Relaxed structures: Zn0.1875Cd0.8125Te/Cd0.0625Mg0.9375Te on Zn0.125Cd0.875Te(001)

Each layer is strained to the substrate's lattice, and an alloy is one quasirandom cell.

Bulk Cd0.0625Mg0.9375Te, strained in its (001) plane (1 Cd, 15 Mg and 16 Te atoms), relaxed in r2SCAN+rVV10:
32
Lattice="9.1542 0 0 0 9.1542 0 0 0 12.8843" pbc="T T T"
Cd 0 0 0.807
Mg 4.577 0 0.797
Mg 0.001 4.578 0.81
Mg 4.578 4.578 0.804
Te 2.318 0 2.437
Te 6.836 0 2.437
Te 2.29 4.577 2.416
Te 6.866 4.577 2.416
Mg 2.288 2.291 4.03
Mg 6.865 2.291 4.03
Mg 2.288 6.863 4.031
Mg 6.866 6.863 4.031
Te 0 2.287 5.636
Te 4.577 2.289 5.639
Te 0 6.865 5.637
Te 4.577 6.864 5.639
Mg 0 -0.001 7.248
Mg 4.577 0 7.246
Mg 4.576 4.576 7.247
Mg 9.153 4.576 7.246
Te 2.288 0 8.858
Te 6.865 0 8.858
Te 2.288 4.577 8.856
Te 6.864 4.577 8.856
Mg 2.291 2.289 10.467
Mg 6.864 2.289 10.467
Mg 2.291 6.866 10.466
Mg 6.864 6.866 10.467
Te 0 2.317 12.058
Te 4.577 2.29 12.078
Te 0 6.839 12.058
Te 4.577 6.865 12.077

A superlattice of the two layers (22 Cd, 22 Mg, 48 Te and 4 Zn atoms), relaxed in r2SCAN:
96
Lattice="9.1542 0 0 0 9.1542 0 0 0 38.5479" pbc="T T T"
Zn 0 0 0.742
Cd 0 4.577 0.704
Cd 4.577 0 0.779
Cd 4.577 4.577 0.778
Te 2.162 0 2.291
Te 6.992 0 2.291
Te 2.259 4.577 2.386
Te 6.895 4.577 2.386
Cd 2.208 2.261 3.995
Cd 6.946 2.261 3.995
Cd 2.208 6.893 3.995
Cd 6.946 6.893 3.995
Te 4.577 2.281 5.535
Te 4.577 6.873 5.535
Te 0 2.287 5.766
Te 0 6.867 5.766
Zn 0 0 7.185
Cd 4.576 0 7.178
Zn 0 4.577 7.193
Cd 4.577 4.577 7.182
Te 2.182 0 8.691
Te 6.971 0 8.69
Te 2.176 4.577 8.719
Te 6.978 4.577 8.719
Cd 2.22 2.273 10.362
Cd 6.934 2.273 10.362
Cd 2.22 6.882 10.362
Cd 6.934 6.882 10.362
Te 4.577 2.286 11.92
Te 4.577 6.868 11.92
Te 0 2.184 12.109
Te 0 6.971 12.109
Zn 0 0 13.631
Cd 4.577 0 13.584
Cd 0 4.577 13.626
Cd 4.577 4.577 13.567
Te 2.197 0 15.142
Te 6.957 0 15.142
Te 2.308 4.577 15.239
Te 6.846 4.577 15.239
Cd 2.281 2.258 16.845
Cd 6.873 2.258 16.846
Cd 2.281 6.896 16.846
Cd 6.873 6.896 16.846
Te 0 2.315 18.512
Te 4.577 2.269 18.503
Te 0 6.84 18.512
Te 4.577 6.886 18.502
Cd 0.001 0.001 20.136
Mg 4.577 0 20.107
Mg 0 4.578 20.132
Mg 4.577 4.577 20.075
Te 2.328 0 21.749
Te 6.827 0 21.748
Te 2.304 4.577 21.701
Te 6.851 4.577 21.701
Mg 2.294 2.301 23.317
Mg 6.861 2.301 23.317
Mg 2.294 6.853 23.317
Mg 6.861 6.853 23.317
Te 0 2.291 24.906
Te 4.577 2.292 24.918
Te 0 6.863 24.906
Te 4.577 6.862 24.918
Mg 0 0 26.504
Mg 4.577 0 26.508
Mg 0 4.577 26.505
Mg 4.577 4.577 26.511
Te 2.289 0 28.106
Te 6.866 0 28.106
Te 2.289 4.577 28.1
Te 6.865 4.577 28.1
Mg 2.298 2.292 29.698
Mg 6.857 2.292 29.699
Mg 2.298 6.862 29.698
Mg 6.857 6.862 29.698
Te 0 2.327 31.274
Te 4.577 2.303 31.309
Te 0 6.827 31.274
Te 4.577 6.851 31.309
Cd 0 0 32.89
Mg 4.577 0 32.879
Mg 0 4.577 32.918
Mg 4.577 4.577 32.936
Te 2.323 0 34.51
Te 6.831 0 34.51
Te 2.275 4.577 34.531
Te 6.88 4.577 34.531
Mg 2.269 2.275 36.113
Mg 6.885 2.275 36.113
Mg 2.269 6.879 36.113
Mg 6.885 6.879 36.113
Te 0 2.173 37.731
Te 4.577 2.29 37.666
Te 4.577 6.864 37.667
Te 0 6.981 37.731
